Relaxed structures: Fm-3m Ag(100) on I4/mmm Rb2HgO2(001)

10 cells of Ag(100) on 5 of Rb2HgO2(001), with [021] along [2-10]; the film is strained by +0.1% and +0.1% in the plane and −0.2% along its normal. The learned potential PET-MAD placed the film on the substrate, for up to three pairs of terminations. DFT then relaxed up to 6 Å on each side of the interface, with the rest of the substrate held and the rest of the film rigid, and the same atoms of each slab alone.

The interface (Ag60Hg15O30Rb30), relaxed in r2SCAN+rVV10:
135
Lattice="4.0872 8.1744 0 -8.1744 4.0872 0 0 0 46.08" pbc="T T F"
Rb -2.037 2.052 6.758
Rb -6.124 6.139 6.758
Rb -2.037 6.139 6.758
Rb 2.05 6.139 6.758
Rb -2.037 10.226 6.758
O -8.166 4.098 7.259
O -4.078 4.098 7.259
O 0.009 4.098 7.259
O -4.079 8.185 7.259
O 0.009 8.185 7.259
Hg 0.004 0.006 9.228
Hg -4.083 4.093 9.228
Hg 0.004 4.093 9.228
Hg -4.083 8.18 9.228
Hg 0.004 8.18 9.228
O 0 0 11.197
O -4.087 4.087 11.197
O 0 4.087 11.197
O -4.087 8.174 11.197
O 0 8.174 11.197
Rb -2.044 2.044 11.6
Rb -6.131 6.131 11.6
Rb -2.044 6.131 11.6
Rb 2.044 6.131 11.6
Rb -2.044 10.218 11.6
Rb 0 0 13.958
Rb -4.087 4.087 13.958
Rb 0 4.087 13.958
Rb -4.087 8.174 13.958
Rb 0 8.174 13.958
O -2.044 2.044 14.361
O -6.131 6.131 14.361
O -2.044 6.131 14.361
O 2.044 6.131 14.361
O -2.044 10.218 14.361
Hg -2.044 2.044 16.345
Hg -6.131 6.131 16.345
Hg -2.044 6.131 16.345
Hg 2.044 6.131 16.345
Hg -2.044 10.218 16.345
O -2.044 2.044 18.329
O -6.131 6.131 18.329
O -2.044 6.131 18.329
O 2.044 6.131 18.329
O -2.044 10.218 18.329
Rb 0 0 18.731
Rb -4.087 4.087 18.731
Rb 0 4.087 18.731
Rb -4.087 8.174 18.731
Rb 0 8.174 18.731
Rb -2.044 2.044 21.089
Rb -6.131 6.131 21.089
Rb -2.044 6.131 21.089
Rb 2.044 6.131 21.089
Rb -2.044 10.218 21.089
O -8.173 4.087 21.506
O -4.087 4.087 21.51
O -0.001 4.088 21.492
O -4.087 8.177 21.515
O -0.001 8.174 21.521
Hg -4.091 4.082 23.48
Hg -0.004 4.089 23.461
Hg -4.084 8.178 23.484
Hg -0.008 8.175 23.49
Hg -4.086 12.255 23.476
O -4.094 4.082 25.446
O -0.005 4.087 25.423
O 4.082 8.168 25.441
O -4.088 8.173 25.451
O -0.009 8.174 25.458
Rb -2.048 2.035 25.872
Rb -6.132 6.13 25.871
Rb -2.055 6.128 25.875
Rb 2.037 6.131 25.874
Rb -2.046 10.216 25.879
Ag -4.332 3.068 29.083
Ag -3.937 5.909 29.129
Ag 2.203 7.962 29.131
Ag -0.648 8.358 29.051
Ag -3.539 8.761 29.065
Ag -3.13 11.652 29.097
Ag -1.467 2.654 29.186
Ag 1.783 5.08 29.171
Ag -1.056 5.49 29.158
Ag -6.806 6.328 29.197
Ag -2.718 4.286 31.15
Ag -5.569 4.668 31.137
Ag 0.566 6.749 31.139
Ag -2.288 7.156 31.112
Ag 0.95 9.596 31.124
Ag -1.89 9.993 31.083
Ag -4.736 10.401 31.127
Ag -0.263 0.994 31.164
Ag 0.156 3.876 31.188
Ag -5.138 7.544 31.152
Ag -1.49 2.643 33.224
Ag -4.349 3.048 33.215
Ag 1.799 5.1 33.223
Ag -1.073 5.516 33.222
Ag -3.929 5.914 33.219
Ag -6.79 6.315 33.225
Ag 2.195 7.956 33.219
Ag -0.666 8.373 33.212
Ag -3.513 8.774 33.213
Ag -3.113 11.624 33.216
Ag -0.254 1.009 35.291
Ag 0.155 3.87 35.291
Ag -2.706 4.278 35.291
Ag -5.567 4.687 35.291
Ag 0.564 6.731 35.291
Ag -2.297 7.139 35.291
Ag -5.158 7.548 35.291
Ag 0.972 9.592 35.291
Ag -1.889 10 35.291
Ag -4.75 10.409 35.291
Ag -1.483 2.642 37.334
Ag -4.344 3.05 37.334
Ag 1.787 5.094 37.334
Ag -1.074 5.503 37.334
Ag -3.935 5.911 37.334
Ag -6.796 6.32 37.334
Ag 2.196 7.955 37.334
Ag -0.665 8.364 37.334
Ag -3.526 8.772 37.334
Ag -3.118 11.633 37.334
Ag -0.257 1.008 39.338
Ag 0.151 3.869 39.338
Ag -2.709 4.278 39.338
Ag -5.571 4.687 39.338
Ag 0.56 6.73 39.338
Ag -2.301 7.139 39.338
Ag -5.162 7.548 39.338
Ag 0.969 9.591 39.338
Ag -1.892 10 39.338
Ag -4.753 10.409 39.338

The strained slab of Fm-3m Ag(100) alone (Ag60), relaxed in r2SCAN+rVV10:
60
Lattice="4.0872 8.1744 0 -8.1744 4.0872 0 0 0 24" pbc="T T F"
Ag -1.479 2.643 6.877
Ag -4.34 3.052 6.877
Ag 1.791 5.096 6.877
Ag -1.07 5.504 6.877
Ag -3.931 5.913 6.877
Ag -6.792 6.322 6.877
Ag 2.2 7.957 6.877
Ag -0.661 8.365 6.877
Ag -3.522 8.774 6.877
Ag -3.114 11.635 6.877
Ag -0.252 1.008 8.879
Ag 0.156 3.869 8.879
Ag -2.705 4.278 8.879
Ag -5.566 4.686 8.879
Ag 0.565 6.73 8.879
Ag -2.296 7.139 8.879
Ag -5.157 7.547 8.879
Ag 0.974 9.591 8.879
Ag -1.887 10 8.879
Ag -4.748 10.408 8.879
Ag -1.478 2.643 10.95
Ag -4.339 3.051 10.95
Ag 1.792 5.095 10.95
Ag -1.069 5.504 10.95
Ag -3.93 5.912 10.95
Ag -6.791 6.321 10.95
Ag 2.2 7.956 10.95
Ag -0.661 8.365 10.95
Ag -3.522 8.774 10.95
Ag -3.113 11.634 10.95
Ag -0.252 1.008 13.016
Ag 0.157 3.869 13.016
Ag -2.704 4.277 13.016
Ag -5.565 4.686 13.016
Ag 0.566 6.73 13.016
Ag -2.295 7.139 13.016
Ag -5.156 7.547 13.016
Ag 0.974 9.591 13.016
Ag -1.887 10 13.016
Ag -4.748 10.408 13.016
Ag -1.481 2.641 15.059
Ag -4.342 3.049 15.059
Ag 1.789 5.093 15.059
Ag -1.072 5.502 15.059
Ag -3.933 5.91 15.059
Ag -6.794 6.319 15.059
Ag 2.198 7.954 15.059
Ag -0.663 8.363 15.059
Ag -3.524 8.771 15.059
Ag -3.116 11.633 15.059
Ag -0.255 1.007 17.063
Ag 0.154 3.868 17.063
Ag -2.707 4.277 17.063
Ag -5.568 4.686 17.063
Ag 0.562 6.73 17.063
Ag -2.299 7.138 17.063
Ag -5.16 7.547 17.063
Ag 0.971 9.591 17.063
Ag -1.89 9.999 17.063
Ag -4.751 10.408 17.063
